Relaxed structures: Pm-3m ScF3(110) on Pm-3m BaSnO3(110)

1 cell of ScF3(110) on 1 of BaSnO3(110), with [001] along [001]; the film is strained by +2.3% and +2.3% in the plane and −1.9% along its normal. The learned potential PET-MAD placed the film on the substrate, for up to three pairs of terminations. DFT then relaxed up to 6 Å on each side of the interface, with the rest of the substrate held and the rest of the film rigid, and the same atoms of each slab alone.

The interface (7 Ba, 21 F, 21 O, 7 Sc and 7 Sn atoms), relaxed in r2SCAN+rVV10:
63
Lattice="4.1233 0 0 0 5.8312 0 0 0 53.76" pbc="T T F"
O 2.063 4.471 6.847
Ba 0.001 5.684 7.855
O 0.001 2.621 7.999
Sn 2.063 2.974 8.096
O 2.062 1.304 9.294
O 2.058 4.23 9.667
O 4.123 0.017 10.926
Sn 2.061 5.826 10.93
Ba 4.121 2.889 10.977
O 2.062 1.458 12.399
O 2.062 4.373 12.399
Ba 0 0 13.857
O 0 2.916 13.857
Sn 2.062 2.916 13.857
O 2.062 1.458 15.315
O 2.062 4.373 15.315
O 0 0 16.773
Sn 2.062 0 16.773
Ba 0 2.916 16.773
O 2.062 1.458 18.23
O 2.062 4.373 18.23
Ba 0 0 19.688
O 0 2.916 19.688
Sn 2.062 2.916 19.688
O 2.062 1.458 21.146
O 2.062 4.373 21.146
O 0 0.007 22.602
Sn 2.062 0.001 22.599
Ba 0 2.908 22.606
O 2.062 4.348 24.014
O 2.062 1.418 24.114
O 0 2.816 25.439
Sn 2.062 2.934 25.52
Ba 0 5.794 25.483
O 2.062 4.43 26.841
F 2.062 1.333 26.941
F 0 5.75 28.32
Sc 2.062 5.549 28.42
F 2.062 1.252 29.789
F 2.062 4.135 29.818
F 0.001 2.672 31.208
Sc 2.062 2.655 31.206
F 2.062 1.201 32.595
F 2.062 4.117 32.595
F 0.001 5.575 33.994
Sc 2.062 5.575 33.994
F 2.062 1.201 35.393
F 2.062 4.117 35.393
F 0.001 2.659 36.792
Sc 2.062 2.659 36.792
F 2.062 1.201 38.191
F 2.062 4.117 38.191
F 0.001 5.575 39.59
Sc 2.062 5.575 39.59
F 2.062 1.201 40.989
F 2.062 4.117 40.989
F 0.003 2.658 42.334
Sc 2.064 2.659 42.371
F 2.061 1.318 43.852
F 2.063 3.984 43.867
F 0.004 5.564 44.922
Sc 2.065 5.573 45.066
F 2.06 5.595 46.89

The strained slab of Pm-3m ScF3(110) alone (21 F and 7 Sc atoms), relaxed in r2SCAN+rVV10:
28
Lattice="4.1233 0 0 0 5.8312 0 0 0 33.6" pbc="T T F"
F 2.063 5.559 6.702
Sc 2.064 5.576 8.515
F 0.002 5.58 8.696
F 2.063 1.335 9.726
F 2.063 3.996 9.737
Sc 2.063 2.659 11.221
F 0.002 2.658 11.261
F 2.062 1.201 12.604
F 2.062 4.116 12.604
F 0.001 5.574 14.003
Sc 2.062 5.574 14.003
F 2.062 1.201 15.402
F 2.062 4.116 15.402
F 0.001 2.659 16.801
Sc 2.062 2.659 16.801
F 2.062 1.201 18.2
F 2.062 4.116 18.2
F 0.001 5.574 19.599
Sc 2.062 5.574 19.599
F 2.062 1.201 20.998
F 2.062 4.116 20.998
F 0.003 2.658 22.343
Sc 2.065 2.658 22.38
F 2.062 1.317 23.861
F 2.063 3.983 23.876
F 0.004 5.564 24.93
Sc 2.065 5.572 25.075
F 2.06 5.594 26.899
